Relaxed structures from a DFT study of interstitial O at the 1/2⟨110⟩ edge dislocation in Al (Fm-3m)

They can include metastable forms and reference structures, such as a clean host or a free molecule. Learned potentials proposed many of the starting structures, and made any amorphous part.

The defect in the dipole's cell (Al744O), relaxed in PBEsol with the first 496 atoms held:
745
Lattice="44.2214 0 0 0.0733 27.8419 2.4589 0 0 9.8355" pbc="T T T"
Al 5.705 1.381 0.748
Al 17.616 1.38 0.744
Al 8.663 1.494 0.717
Al 11.652 1.538 0.703
Al 14.649 1.497 0.713
Al 44.054 1.094 0.795
Al 2.763 1.239 0.775
Al 20.571 1.227 0.774
Al 29.549 7.71 0.784
Al 32.38 7.662 0.786
Al 35.214 7.672 0.785
Al 38.047 7.735 0.78
Al 26.724 7.805 0.781
Al 40.875 7.838 0.775
Al 23.913 7.932 0.781
Al 43.688 7.966 0.775
Al 2.254 8.104 0.787
Al 21.132 8.079 0.795
Al 18.395 8.247 0.841
Al 4.997 8.258 0.827
Al 7.69 8.405 0.917
Al 15.707 8.394 0.939
Al 10.361 8.413 1.019
Al 13.035 8.398 1.031
Al 7.086 3.719 1.524
Al 16.238 3.718 1.517
Al 10.112 3.793 1.476
Al 13.195 3.79 1.47
Al 39.597 3.172 1.621
Al 25.085 3.265 1.61
Al 42.499 3.298 1.605
Al 1.188 3.435 1.587
Al 22.164 3.411 1.589
Al 4.118 3.578 1.564
Al 19.221 3.568 1.561
Al 30.992 10.008 1.591
Al 33.796 9.988 1.591
Al 36.602 10.023 1.591
Al 28.193 10.083 1.593
Al 39.405 10.11 1.591
Al 25.406 10.202 1.598
Al 42.198 10.234 1.595
Al 0.751 10.38 1.605
Al 22.637 10.352 1.61
Al 3.505 10.539 1.625
Al 19.889 10.521 1.634
Al 0.529 17.454 1.637
Al 3.306 17.599 1.646
Al 20.097 17.596 1.641
Al 6.101 17.719 1.649
Al 17.312 17.719 1.646
Al 8.904 17.8 1.65
Al 11.71 17.828 1.65
Al 14.514 17.8 1.649
Al 6.241 10.697 1.658
Al 17.155 10.689 1.668
Al 8.977 10.79 1.696
Al 11.7 10.8 1.716
Al 14.421 10.78 1.704
Al 11.655 6.036 2.095
Al 8.524 6.027 2.199
Al 14.783 6.018 2.173
Al 5.454 5.922 2.335
Al 17.883 5.912 2.322
Al 29.497 5.393 2.436
Al 35.23 5.352 2.439
Al 38.097 5.42 2.431
Al 26.625 5.492 2.425
Al 40.967 5.527 2.42
Al 23.745 5.62 2.411
Al 43.842 5.652 2.407
Al 2.512 5.784 2.388
Al 20.845 5.761 2.386
Al 40.745 12.508 2.413
Al 24.095 12.63 2.425
Al 43.51 12.657 2.426
Al 2.047 12.819 2.445
Al 21.346 12.799 2.448
Al 1.468 26.739 2.443
Al 4.394 26.88 2.424
Al 19.069 26.879 2.423
Al 7.321 27.003 2.404
Al 16.133 27.007 2.401
Al 4.802 12.976 2.467
Al 18.598 12.964 2.473
Al 7.563 13.094 2.491
Al 10.326 13.146 2.512
Al 13.083 13.143 2.515
Al 15.841 13.085 2.497
Al 1.818 19.867 2.466
Al 4.633 19.992 2.464
Al 18.784 19.995 2.46
Al 7.463 20.091 2.46
Al 10.297 20.148 2.455
Al 13.13 20.15 2.454
Al 15.961 20.096 2.456
Al 22.045 1.147 3.245
Al 1.297 1.166 3.244
Al 4.233 1.311 3.221
Al 19.095 1.305 3.219
Al 7.181 1.444 3.191
Al 16.135 1.446 3.186
Al 10.153 1.526 3.166
Al 13.155 1.528 3.164
Al 30.964 7.679 3.245
Al 33.797 7.66 3.245
Al 36.631 7.697 3.241
Al 28.135 7.753 3.241
Al 39.463 7.782 3.236
Al 25.316 7.866 3.239
Al 42.284 7.9 3.233
Al 0.865 8.034 3.237
Al 22.517 8.003 3.244
Al 42.077 14.936 3.246
Al 42.591 1.023 3.263
Al 3.632 8.179 3.261
Al 19.757 8.16 3.271
Al 6.349 8.34 3.325
Al 17.047 8.333 3.343
Al 0.611 15.098 3.266
Al 22.78 15.08 3.26
Al 20.027 15.244 3.281
Al 3.373 15.255 3.282
Al 6.145 15.385 3.292
Al 17.263 15.379 3.293
Al 8.927 15.467 3.3
Al 11.709 15.494 3.305
Al 14.488 15.464 3.302
Al 0.233 22.114 3.297
Al 3.112 22.243 3.283
Al 20.329 22.245 3.282
Al 5.983 22.359 3.272
Al 8.851 22.444 3.263
Al 14.583 22.448 3.261
Al 17.453 22.364 3.269
Al 11.717 22.477 3.258
Al 9.027 8.428 3.433
Al 11.697 8.394 3.499
Al 14.37 8.41 3.452
Al 11.652 3.796 3.923
Al 2.65 3.506 4.036
Al 20.697 3.488 4.035
Al 17.735 3.647 4
Al 5.596 3.651 4.005
Al 8.59 3.769 3.958
Al 14.726 3.768 3.95
Al 32.394 9.991 4.05
Al 35.199 9.999 4.049
Al 38.005 10.061 4.05
Al 41.047 3.233 4.072
Al 23.627 3.337 4.059
Al 43.952 3.366 4.055
Al 29.592 10.04 4.051
Al 26.798 10.138 4.054
Al 40.803 10.168 4.051
Al 24.019 10.274 4.062
Al 43.587 10.305 4.057
Al 21.261 10.434 4.079
Al 2.13 10.458 4.072
Al 4.874 10.62 4.099
Al 18.521 10.609 4.109
Al 15.787 10.747 4.146
Al 7.609 10.757 4.136
Al 43.371 17.377 4.088
Al 1.915 17.529 4.102
Al 21.483 17.522 4.095
Al 4.702 17.663 4.107
Al 18.706 17.662 4.103
Al 7.502 17.765 4.108
Al 10.307 17.821 4.109
Al 13.113 17.821 4.108
Al 15.914 17.766 4.107
Al 1.567 24.467 4.101
Al 4.472 24.598 4.084
Al 18.979 24.6 4.082
Al 7.372 24.71 4.068
Al 16.072 24.715 4.065
Al 10.271 24.779 4.057
Al 13.17 24.782 4.056
Al 10.341 10.801 4.169
Al 13.059 10.794 4.173
Al 10.096 6.039 4.586
Al 13.213 6.032 4.57
Al 6.968 5.985 4.738
Al 16.353 5.978 4.715
Al 19.376 5.836 4.822
Al 3.973 5.853 4.828
Al 11.724 27.094 4.846
Al 28.062 5.438 4.89
Al 36.663 5.38 4.894
Al 39.532 5.47 4.885
Al 25.187 5.554 4.878
Al 42.403 5.588 4.873
Al 1.063 5.718 4.858
Al 22.299 5.689 4.859
Al 39.358 12.445 4.867
Al 25.473 12.552 4.875
Al 42.129 12.58 4.878
Al 0.669 12.738 4.894
Al 22.72 12.714 4.894
Al 3.424 12.899 4.914
Al 19.973 12.884 4.919
Al 6.181 13.042 4.938
Al 17.221 13.032 4.944
Al 0.419 19.799 4.922
Al 3.223 19.931 4.925
Al 20.191 19.933 4.919
Al 6.047 20.046 4.921
Al 17.374 20.05 4.917
Al 8.88 20.126 4.916
Al 14.546 20.129 4.914
Al 11.713 20.156 4.913
Al 44.226 26.667 4.911
Al 2.931 26.811 4.892
Al 20.538 26.804 4.893
Al 5.857 26.946 4.872
Al 17.601 26.947 4.871
Al 8.787 27.05 4.854
Al 14.664 27.054 4.852
Al 8.945 13.128 4.961
Al 14.462 13.121 4.967
Al 11.705 13.151 4.976
Al 8.663 1.494 5.635
Al 11.652 1.538 5.621
Al 14.649 1.497 5.631
Al 44.054 1.094 5.713
Al 2.763 1.239 5.692
Al 20.571 1.227 5.692
Al 5.705 1.381 5.666
Al 17.616 1.38 5.662
Al 29.549 7.71 5.702
Al 32.38 7.662 5.704
Al 35.214 7.672 5.702
Al 38.047 7.735 5.698
Al 26.724 7.805 5.698
Al 40.875 7.838 5.693
Al 23.913 7.932 5.698
Al 43.688 7.966 5.693
Al 2.254 8.104 5.704
Al 21.132 8.079 5.712
Al 4.997 8.258 5.745
Al 43.454 15.017 5.716
Al 1.99 15.178 5.734
Al 21.405 15.164 5.73
Al 4.758 15.325 5.746
Al 18.647 15.317 5.747
Al 1.674 22.179 5.749
Al 4.548 22.304 5.736
Al 18.89 22.308 5.734
Al 7.418 22.407 5.726
Al 16.018 22.412 5.723
Al 10.284 22.468 5.719
Al 13.15 22.47 5.718
Al 18.395 8.247 5.759
Al 7.69 8.405 5.835
Al 7.536 15.433 5.756
Al 15.876 15.428 5.757
Al 10.318 15.488 5.762
Al 13.099 15.486 5.763
Al 10.361 8.413 5.937
Al 13.035 8.397 5.948
Al 15.707 8.394 5.856
Al 7.086 3.719 6.442
Al 16.238 3.718 6.435
Al 10.112 3.792 6.393
Al 13.195 3.789 6.388
Al 39.597 3.172 6.539
Al 25.085 3.265 6.528
Al 42.499 3.298 6.522
Al 1.188 3.435 6.505
Al 22.164 3.411 6.507
Al 4.118 3.578 6.481
Al 19.221 3.568 6.479
Al 30.992 10.008 6.509
Al 33.796 9.988 6.508
Al 36.602 10.023 6.508
Al 28.193 10.083 6.511
Al 39.405 10.11 6.509
Al 25.406 10.202 6.516
Al 42.198 10.234 6.512
Al 0.751 10.38 6.522
Al 22.637 10.352 6.528
Al 3.505 10.539 6.543
Al 20.435 24.532 6.55
Al 5.922 24.658 6.534
Al 17.525 24.662 6.532
Al 8.822 24.752 6.52
Al 11.72 24.79 6.514
Al 14.621 24.756 6.518
Al 19.889 10.521 6.552
Al 6.241 10.697 6.576
Al 17.155 10.689 6.586
Al 8.977 10.79 6.614
Al 11.7 10.8 6.634
Al 14.421 10.78 6.622
Al 0.529 17.454 6.555
Al 3.306 17.599 6.564
Al 20.097 17.596 6.559
Al 6.101 17.719 6.567
Al 17.312 17.719 6.564
Al 8.904 17.8 6.567
Al 11.71 17.828 6.567
Al 14.514 17.8 6.566
Al 0.112 24.398 6.568
Al 3.02 24.534 6.551
Al 11.655 6.036 7.013
Al 8.525 6.027 7.116
Al 14.782 6.018 7.09
Al 17.883 5.912 7.24
Al 38.097 5.42 7.349
Al 26.625 5.492 7.343
Al 40.967 5.527 7.338
Al 23.745 5.62 7.328
Al 43.842 5.652 7.325
Al 2.512 5.784 7.306
Al 20.845 5.761 7.304
Al 5.454 5.922 7.253
Al 40.745 12.508 7.331
Al 24.095 12.63 7.343
Al 43.51 12.657 7.344
Al 4.394 26.88 7.342
Al 19.069 26.879 7.341
Al 7.321 27.003 7.321
Al 16.133 27.007 7.319
Al 10.255 27.081 7.307
Al 13.195 27.084 7.307
Al 29.497 5.393 7.354
Al 35.23 5.352 7.356
Al 2.047 12.819 7.362
Al 21.346 12.799 7.365
Al 4.802 12.976 7.385
Al 18.598 12.964 7.391
Al 7.563 13.094 7.408
Al 10.326 13.146 7.43
Al 13.083 13.143 7.433
Al 15.841 13.085 7.415
Al 1.818 19.867 7.383
Al 4.633 19.992 7.382
Al 18.784 19.995 7.377
Al 7.463 20.091 7.377
Al 10.297 20.148 7.373
Al 13.13 20.15 7.372
Al 15.961 20.096 7.374
Al 1.468 26.739 7.361
Al 4.233 1.311 8.139
Al 19.095 1.305 8.136
Al 7.181 1.444 8.108
Al 16.135 1.446 8.104
Al 10.153 1.526 8.083
Al 13.154 1.528 8.081
Al 42.591 1.023 8.18
Al 22.045 1.147 8.163
Al 1.297 1.166 8.161
Al 30.964 7.68 8.162
Al 33.797 7.66 8.162
Al 36.631 7.697 8.159
Al 28.135 7.753 8.158
Al 39.463 7.782 8.153
Al 25.316 7.866 8.156
Al 42.284 7.9 8.15
Al 0.865 8.034 8.155
Al 22.518 8.003 8.161
Al 3.632 8.179 8.178
Al 19.757 8.159 8.188
Al 6.349 8.34 8.242
Al 42.077 14.936 8.164
Al 0.611 15.098 8.184
Al 22.78 15.08 8.178
Al 20.027 15.244 8.198
Al 3.373 15.255 8.199
Al 6.145 15.385 8.21
Al 17.263 15.379 8.211
Al 8.927 15.467 8.218
Al 11.709 15.494 8.223
Al 14.488 15.464 8.22
Al 0.233 22.114 8.215
Al 3.112 22.243 8.201
Al 20.329 22.245 8.2
Al 5.983 22.359 8.19
Al 8.851 22.444 8.18
Al 14.583 22.448 8.178
Al 17.453 22.364 8.187
Al 11.717 22.477 8.176
Al 17.047 8.334 8.26
Al 9.026 8.428 8.35
Al 11.697 8.394 8.416
Al 14.37 8.41 8.369
Al 11.652 3.796 8.841
Al 17.735 3.647 8.917
Al 5.597 3.651 8.922
Al 8.59 3.769 8.875
Al 14.726 3.768 8.867
Al 41.047 3.233 8.989
Al 23.627 3.337 8.976
Al 43.952 3.366 8.972
Al 2.649 3.506 8.953
Al 20.697 3.488 8.953
Al 29.592 10.04 8.968
Al 32.394 9.991 8.967
Al 35.199 9.999 8.967
Al 26.798 10.138 8.971
Al 38.005 10.061 8.967
Al 40.803 10.168 8.969
Al 24.019 10.274 8.979
Al 43.587 10.305 8.975
Al 21.261 10.434 8.996
Al 2.13 10.458 8.99
Al 4.874 10.62 9.017
Al 18.522 10.609 9.026
Al 43.371 17.377 9.005
Al 1.915 17.529 9.019
Al 21.483 17.522 9.012
Al 4.702 17.663 9.024
Al 18.706 17.662 9.021
Al 7.502 17.765 9.025
Al 10.307 17.821 9.026
Al 13.113 17.821 9.025
Al 15.914 17.766 9.024
Al 1.567 24.467 9.018
Al 4.472 24.598 9.001
Al 18.979 24.6 8.999
Al 7.372 24.71 8.985
Al 16.072 24.715 8.983
Al 10.271 24.779 8.975
Al 13.17 24.782 8.974
Al 15.787 10.747 9.063
Al 7.609 10.757 9.053
Al 10.341 10.801 9.086
Al 13.059 10.794 9.09
Al 10.095 6.039 9.503
Al 13.213 6.032 9.488
Al 16.352 5.978 9.631
Al 19.376 5.836 9.739
Al 3.973 5.853 9.745
Al 6.968 5.985 9.654
Al 28.062 5.438 9.807
Al 36.663 5.38 9.811
Al 39.532 5.47 9.802
Al 25.187 5.554 9.795
Al 42.403 5.588 9.79
Al 1.063 5.718 9.775
Al 22.299 5.689 9.777
Al 39.358 12.445 9.784
Al 25.473 12.552 9.792
Al 42.129 12.58 9.795
Al 0.669 12.738 9.811
Al 22.72 12.714 9.812
Al 3.424 12.899 9.832
Al 19.973 12.884 9.837
Al 0.419 19.799 9.839
Al 3.223 19.932 9.842
Al 20.191 19.933 9.836
Al 6.047 20.046 9.838
Al 17.374 20.05 9.834
Al 8.88 20.126 9.833
Al 14.546 20.129 9.831
Al 11.713 20.156 9.83
Al 44.226 26.667 9.828
Al 2.931 26.811 9.81
Al 20.538 26.804 9.81
Al 5.857 26.946 9.79
Al 17.601 26.948 9.788
Al 8.787 27.05 9.771
Al 11.724 27.094 9.764
Al 14.664 27.054 9.77
Al 6.181 13.042 9.855
Al 17.221 13.032 9.861
Al 8.945 13.128 9.878
Al 14.462 13.122 9.884
Al 11.705 13.151 9.893
Al 43.454 15.017 10.633
Al 21.405 15.164 10.648
Al 7.418 22.407 10.643
Al 16.018 22.412 10.64
Al 10.284 22.468 10.636
Al 13.15 22.47 10.635
Al 1.99 15.178 10.651
Al 4.758 15.325 10.664
Al 18.647 15.317 10.664
Al 7.536 15.433 10.673
Al 15.876 15.428 10.674
Al 10.318 15.488 10.68
Al 13.099 15.486 10.681
Al 1.674 22.179 10.666
Al 4.548 22.304 10.654
Al 18.89 22.308 10.651
Al 17.525 24.662 11.449
Al 8.822 24.751 11.437
Al 11.72 24.79 11.431
Al 14.621 24.756 11.435
Al 0.112 24.398 11.485
Al 3.02 24.534 11.468
Al 20.435 24.532 11.468
Al 5.922 24.658 11.452
Al 10.255 27.081 12.225
Al 13.195 27.084 12.224
Al 35.274 0.745 0.847
Al 29.391 0.798 0.839
Al 38.203 0.83 0.83
Al 26.457 0.92 0.817
Al 41.131 0.956 0.813
Al 23.516 1.071 0.797
Al 32.332 0.732 0.852
Al 31.057 16.969 1.537
Al 33.81 16.952 1.527
Al 33.8 3.028 1.642
Al 27.995 3.141 1.627
Al 30.9 3.052 1.639
Al 36.698 3.076 1.634
Al 36.523 17.026 1.557
Al 28.34 17.111 1.573
Al 39.256 17.143 1.59
Al 25.609 17.277 1.603
Al 41.994 17.299 1.619
Al 22.863 17.444 1.628
Al 35.099 19.396 2.246
Al 32.454 19.206 2.271
Al 29.805 19.418 2.3
Al 32.365 5.344 2.439
Al 32.405 12.317 2.395
Al 35.189 12.323 2.397
Al 29.624 12.369 2.399
Al 37.971 12.394 2.404
Al 26.852 12.482 2.409
Al 37.78 19.43 2.352
Al 27.113 19.553 2.397
Al 40.489 19.584 2.425
Al 24.374 19.719 2.442
Al 22.007 26.728 2.445
Al 43.246 19.729 2.456
Al 21.594 19.864 2.459
Al 30.881 26.317 2.525
Al 33.892 26.286 2.536
Al 36.867 26.336 2.512
Al 27.914 26.419 2.495
Al 39.83 26.462 2.486
Al 24.949 26.575 2.467
Al 42.763 26.597 2.462
Al 33.797 14.648 3.194
Al 31.037 14.671 3.2
Al 36.561 14.69 3.204
Al 28.276 14.764 3.213
Al 39.322 14.793 3.226
Al 25.526 14.913 3.237
Al 33.803 0.72 3.31
Al 30.861 0.75 3.306
Al 36.738 0.78 3.3
Al 27.925 0.853 3.288
Al 39.666 0.889 3.281
Al 24.987 0.994 3.267
Al 26.13 21.967 3.33
Al 41.562 21.983 3.318
Al 23.211 22.109 3.297
Al 29.133 21.827 3.425
Al 38.606 21.853 3.378
Al 35.515 21.783 3.522
Al 32.362 21.726 3.731
Al 32.435 16.979 4.013
Al 35.153 17.005 3.999
Al 29.709 17.05 4.014
Al 37.885 17.078 4.031
Al 26.979 17.192 4.045
Al 32.35 3.029 4.099
Al 35.249 3.042 4.098
Al 29.449 3.089 4.092
Al 38.147 3.119 4.087
Al 26.541 3.199 4.078
Al 40.621 17.223 4.064
Al 24.241 17.363 4.075
Al 39.943 24.193 4.143
Al 24.822 24.314 4.123
Al 42.876 24.33 4.117
Al 21.893 24.461 4.1
Al 30.819 24.035 4.237
Al 36.963 24.067 4.173
Al 27.789 24.158 4.151
Al 33.901 24.015 4.261
Al 31.121 19.387 4.717
Al 33.785 19.407 4.684
Al 36.444 19.391 4.754
Al 28.454 19.469 4.816
Al 33.797 5.34 4.897
Al 30.932 5.36 4.896
Al 31.013 12.335 4.858
Al 33.797 12.313 4.856
Al 28.237 12.422 4.863
Al 36.58 12.354 4.859
Al 39.129 19.508 4.852
Al 25.748 19.642 4.883
Al 41.862 19.657 4.904
Al 22.988 19.793 4.912
Al 26.432 26.496 4.938
Al 41.298 26.529 4.932
Al 23.477 26.652 4.915
Al 32.382 26.283 5.004
Al 35.383 26.295 4.98
Al 29.398 26.355 4.965
Al 38.348 26.394 4.955
Al 26.456 0.92 5.737
Al 41.13 0.955 5.731
Al 23.515 1.07 5.715
Al 32.417 14.643 5.656
Al 29.655 14.71 5.663
Al 35.179 14.661 5.653
Al 37.943 14.734 5.672
Al 26.899 14.835 5.682
Al 40.7 14.862 5.695
Al 24.153 14.997 5.707
Al 21.767 22.178 5.747
Al 32.333 0.725 5.766
Al 35.265 0.738 5.764
Al 29.397 0.793 5.756
Al 38.202 0.83 5.751
Al 27.616 21.894 5.822
Al 40.097 21.917 5.797
Al 24.663 22.04 5.768
Al 43.015 22.047 5.762
Al 37.089 21.804 5.891
Al 30.689 21.781 5.998
Al 33.973 21.762 6.085
Al 27.996 3.138 6.544
Al 31.07 17.004 6.464
Al 33.797 16.985 6.453
Al 36.523 17.026 6.47
Al 28.341 17.11 6.489
Al 39.253 17.146 6.507
Al 25.61 17.278 6.521
Al 41.993 17.3 6.536
Al 22.864 17.444 6.546
Al 33.798 3.026 6.557
Al 30.901 3.05 6.553
Al 36.697 3.073 6.551
Al 29.276 24.086 6.643
Al 38.462 24.127 6.615
Al 26.298 24.236 6.594
Al 41.417 24.262 6.586
Al 23.352 24.389 6.569
Al 32.349 23.996 6.695
Al 35.465 24.026 6.666
Al 32.456 19.372 7.124
Al 29.792 19.396 7.235
Al 35.119 19.362 7.178
Al 32.405 12.316 7.315
Al 35.188 12.326 7.315
Al 29.624 12.371 7.318
Al 37.971 12.393 7.321
Al 26.852 12.482 7.327
Al 37.785 19.434 7.269
Al 27.107 19.554 7.316
Al 40.489 19.585 7.342
Al 32.365 5.342 7.358
Al 24.374 19.719 7.361
Al 43.247 19.728 7.374
Al 21.593 19.864 7.376
Al 30.887 26.3 7.447
Al 36.873 26.339 7.432
Al 27.908 26.421 7.413
Al 39.827 26.46 7.402
Al 24.952 26.573 7.385
Al 42.764 26.598 7.38
Al 22.006 26.729 7.363
Al 33.882 26.264 7.452
Al 33.797 14.644 8.107
Al 31.036 14.67 8.113
Al 36.562 14.689 8.119
Al 28.275 14.764 8.129
Al 39.323 14.791 8.143
Al 33.8 0.727 8.225
Al 30.865 0.755 8.22
Al 36.734 0.775 8.216
Al 27.928 0.852 8.205
Al 39.666 0.89 8.199
Al 24.987 0.995 8.184
Al 25.525 14.912 8.154
Al 26.117 21.967 8.244
Al 41.566 21.982 8.235
Al 23.209 22.109 8.215
Al 29.088 21.818 8.331
Al 38.619 21.857 8.289
Al 32.312 21.748 8.431
Al 35.593 21.763 8.412
Al 29.704 17.041 8.934
Al 32.434 16.991 8.911
Al 35.158 16.991 8.917
Al 37.889 17.074 8.95
Al 32.35 3.033 9.02
Al 35.247 3.043 9.017
Al 29.449 3.09 9.01
Al 38.147 3.119 9.004
Al 26.541 3.2 8.995
Al 26.975 17.189 8.965
Al 40.624 17.221 8.982
Al 24.238 17.362 8.993
Al 24.818 24.314 9.039
Al 42.878 24.33 9.036
Al 21.893 24.461 9.019
Al 30.804 24.018 9.126
Al 33.911 23.983 9.129
Al 36.974 24.073 9.108
Al 27.778 24.162 9.08
Al 39.948 24.193 9.057
Al 31.132 19.373 9.643
Al 33.776 19.381 9.603
Al 36.447 19.371 9.682
Al 28.451 19.46 9.735
Al 33.797 5.34 9.818
Al 30.932 5.36 9.817
Al 31.013 12.334 9.773
Al 33.797 12.31 9.772
Al 28.235 12.418 9.779
Al 36.581 12.351 9.776
Al 39.131 19.507 9.771
Al 25.745 19.638 9.803
Al 41.863 19.657 9.822
Al 22.987 19.794 9.83
Al 41.297 26.528 9.849
Al 23.479 26.652 9.831
Al 32.386 26.283 9.897
Al 35.376 26.291 9.9
Al 29.398 26.353 9.887
Al 38.352 26.396 9.877
Al 26.429 26.497 9.858
Al 32.417 14.643 10.563
Al 35.184 14.648 10.569
Al 29.649 14.698 10.578
Al 37.943 14.735 10.591
Al 26.898 14.835 10.602
Al 40.7 14.862 10.613
Al 24.153 14.996 10.625
Al 27.585 21.888 10.732
Al 40.101 21.919 10.716
Al 24.661 22.039 10.687
Al 43.015 22.048 10.682
Al 21.766 22.178 10.666
Al 30.642 21.759 10.824
Al 37.122 21.799 10.807
Al 34.048 21.745 10.866
Al 38.468 24.129 11.54
Al 26.294 24.238 11.514
Al 41.414 24.261 11.504
Al 23.355 24.388 11.487
Al 35.437 24.021 11.58
Al 29.301 24.078 11.554
Al 32.363 24.079 11.609
O 32.342 22.154 11.694
